Relaxed surfaces of Mg2Ti4O9 (P-3)

Miller indices refer to the conventional cell with roughly a = 5.1 Å, c = 13.8 Å. A slab's termination, or an adsorbate's site, needn't be the most stable one. Unless it was free, the lattice is the bulk crystal's, which may come from another functional.

A (0001) slab with OH added as an adsorbate (HMg16O73Ti32), relaxed in RPBE with the first 84 atoms held:
122
Lattice="5.138 0 0 0.0032 17.8062 0 0 0 28.2746" pbc="T T F"
Mg 5.137 0.008 6.732
Mg 2.569 4.459 6.735
Mg 5.139 8.911 6.732
Mg 2.571 13.362 6.735
O 4.226 1.666 7.035
O 1.589 2.841 7.036
O 4.461 4.421 7.036
O 1.658 6.118 7.035
O 4.16 7.292 7.034
O 1.892 8.872 7.034
O 4.228 10.569 7.035
O 1.591 11.744 7.036
O 4.463 13.324 7.036
O 1.66 15.021 7.035
O 4.161 16.195 7.034
O 1.894 17.775 7.034
Ti 2.569 1.491 7.854
Ti 5.138 5.944 7.854
Ti 2.571 10.394 7.854
Ti 5.14 14.847 7.854
Ti 0.001 2.976 8.406
Ti 2.569 7.427 8.403
Ti 0.003 11.879 8.406
Ti 2.57 16.331 8.403
O 3.265 0.076 9.277
O 0.994 1.596 9.279
O 3.446 2.804 9.278
O 0.7 4.527 9.28
O 3.564 6.047 9.277
O 0.878 7.257 9.279
O 3.266 8.979 9.277
O 0.996 10.499 9.279
O 3.447 11.707 9.278
O 0.701 13.43 9.28
O 3.566 14.95 9.277
O 0.879 16.16 9.279
Mg 5.136 0.009 10.191
Mg 2.572 4.458 10.192
Mg 5.138 8.912 10.191
Mg 2.574 13.361 10.192
Mg 2.569 1.496 10.82
Mg 5.138 5.94 10.818
Mg 2.57 10.399 10.82
Mg 5.139 14.843 10.818
O 4.425 1.404 11.761
O 1.715 3.145 11.768
O 4.132 4.376 11.756
O 1.861 5.865 11.757
O 4.28 7.596 11.752
O 1.572 8.828 11.765
O 4.426 10.307 11.761
O 1.716 12.048 11.768
O 4.133 13.279 11.756
O 1.863 14.768 11.757
O 4.282 16.499 11.752
O 1.574 17.731 11.765
Ti 5.137 2.975 12.61
Ti 2.572 7.427 12.573
Ti 5.139 11.878 12.61
Ti 2.574 16.33 12.573
Ti 5.127 0.022 13.117
Ti 2.58 4.453 13.109
Ti 5.129 8.925 13.117
Ti 2.581 13.357 13.109
O 0.787 1.575 14.063
O 3.531 2.999 14.074
O 0.818 4.368 14.053
O 3.348 6.035 14.059
O 0.969 7.454 14.051
O 3.394 8.798 14.066
O 0.789 10.478 14.063
O 3.533 11.903 14.074
O 0.819 13.271 14.053
O 3.35 14.938 14.059
O 0.971 16.357 14.051
O 3.396 17.701 14.066
Ti 2.557 1.497 15.09
Ti 0.011 5.945 15.072
Ti 2.559 10.4 15.09
Ti 0.013 14.848 15.072
Ti 0.012 2.979 15.402
Ti 2.56 7.434 15.42
Ti 0.014 11.882 15.402
Ti 2.561 16.337 15.42
O 1.737 0.073 16.426
O 4.211 1.479 16.428
O 1.75 2.924 16.436
O 4.306 4.542 16.426
O 1.637 5.938 16.422
O 4.314 7.364 16.416
O 1.757 8.974 16.432
O 4.2 10.363 16.391
O 1.784 11.829 16.398
O 4.305 13.458 16.388
O 1.631 14.863 16.426
O 4.333 16.263 16.415
Ti 2.575 4.481 17.578
Ti 5.134 8.993 17.611
Ti 2.593 13.317 17.603
Ti 5.127 17.785 17.583
Ti 2.566 1.492 17.745
Ti 5.128 5.968 17.749
Ti 2.581 10.445 17.763
Ti 0.011 14.778 17.775
O 0.893 10.3 18.637
O 3.359 11.926 18.648
O 0.964 13.417 18.632
O 3.526 0.117 18.703
O 0.901 1.316 18.699
O 3.254 3.018 18.701
O 0.958 4.602 18.7
O 3.463 5.808 18.713
O 0.687 7.489 18.682
O 3.542 9.057 18.71
O 3.474 14.686 18.695
O 0.681 16.342 18.704
Mg 0.003 2.975 19.049
Mg 2.56 7.462 19.123
Mg 2.559 16.313 19.127
Mg 0.018 11.881 19.67
O 5.061 11.89 21.528
H 0.666 11.865 22.141

A (0001) slab with OH added as an adsorbate (HMg16O73Ti32), relaxed in RPBE with the first 84 atoms held:
122
Lattice="5.138 0 0 0.0032 17.8062 0 0 0 28.2746" pbc="T T F"
Mg 5.137 0.008 6.732
Mg 2.569 4.459 6.735
Mg 5.139 8.911 6.732
Mg 2.571 13.362 6.735
O 4.226 1.666 7.035
O 1.589 2.841 7.036
O 4.461 4.421 7.036
O 1.658 6.118 7.035
O 4.16 7.292 7.034
O 1.892 8.872 7.034
O 4.228 10.569 7.035
O 1.591 11.744 7.036
O 4.463 13.324 7.036
O 1.66 15.021 7.035
O 4.161 16.195 7.034
O 1.894 17.775 7.034
Ti 2.569 1.491 7.854
Ti 5.138 5.944 7.854
Ti 2.571 10.394 7.854
Ti 5.14 14.847 7.854
Ti 0.001 2.976 8.406
Ti 2.569 7.427 8.403
Ti 0.003 11.879 8.406
Ti 2.57 16.331 8.403
O 3.265 0.076 9.277
O 0.994 1.596 9.279
O 3.446 2.804 9.278
O 0.7 4.527 9.28
O 3.564 6.047 9.277
O 0.878 7.257 9.279
O 3.266 8.979 9.277
O 0.996 10.499 9.279
O 3.447 11.707 9.278
O 0.701 13.43 9.28
O 3.566 14.95 9.277
O 0.879 16.16 9.279
Mg 5.136 0.009 10.191
Mg 2.572 4.458 10.192
Mg 5.138 8.912 10.191
Mg 2.574 13.361 10.192
Mg 2.569 1.496 10.82
Mg 5.138 5.94 10.818
Mg 2.57 10.399 10.82
Mg 5.139 14.843 10.818
O 4.425 1.404 11.761
O 1.715 3.145 11.768
O 4.132 4.376 11.756
O 1.861 5.865 11.757
O 4.28 7.596 11.752
O 1.572 8.828 11.765
O 4.426 10.307 11.761
O 1.716 12.048 11.768
O 4.133 13.279 11.756
O 1.863 14.768 11.757
O 4.282 16.499 11.752
O 1.574 17.731 11.765
Ti 5.137 2.975 12.61
Ti 2.572 7.427 12.573
Ti 5.139 11.878 12.61
Ti 2.574 16.33 12.573
Ti 5.127 0.022 13.117
Ti 2.58 4.453 13.109
Ti 5.129 8.925 13.117
Ti 2.581 13.357 13.109
O 0.787 1.575 14.063
O 3.531 2.999 14.074
O 0.818 4.368 14.053
O 3.348 6.035 14.059
O 0.969 7.454 14.051
O 3.394 8.798 14.066
O 0.789 10.478 14.063
O 3.533 11.903 14.074
O 0.819 13.271 14.053
O 3.35 14.938 14.059
O 0.971 16.357 14.051
O 3.396 17.701 14.066
Ti 2.557 1.497 15.09
Ti 0.011 5.945 15.072
Ti 2.559 10.4 15.09
Ti 0.013 14.848 15.072
Ti 0.012 2.979 15.402
Ti 2.56 7.434 15.42
Ti 0.014 11.882 15.402
Ti 2.561 16.337 15.42
O 4.141 10.583 16.35
O 1.74 0.068 16.44
O 4.218 1.491 16.437
O 1.773 2.936 16.423
O 4.3 4.525 16.433
O 4.233 7.182 16.402
O 1.758 11.843 16.399
O 4.303 13.474 16.404
O 4.326 16.268 16.44
O 2.04 8.893 16.524
O 1.646 14.866 16.453
O 1.624 6.091 16.57
Ti 2.588 4.434 17.608
Ti 2.636 10.471 17.633
Ti 2.608 13.325 17.623
Ti 5.133 17.8 17.585
Ti 2.562 1.506 17.731
Ti 5.03 5.947 17.814
Ti 0.02 14.807 17.758
Mg 2.437 7.519 18.177
O 3.547 0.154 18.708
O 0.915 1.326 18.705
O 0.915 4.576 18.652
O 3.39 5.866 18.71
O 0.893 10.327 18.661
O 3.341 11.946 18.717
O 0.975 13.456 18.724
O 3.503 14.68 18.745
O 0.682 16.36 18.713
O 3.243 3.033 18.757
O 3.396 9.066 18.969
Mg 2.577 16.333 18.996
Mg 5.131 2.956 19.075
O 0.652 7.443 19.068
Ti 5.096 9.072 19.525
Mg 0.01 11.932 19.497
O 5.053 10.456 21.041
H 4.343 10.422 21.697
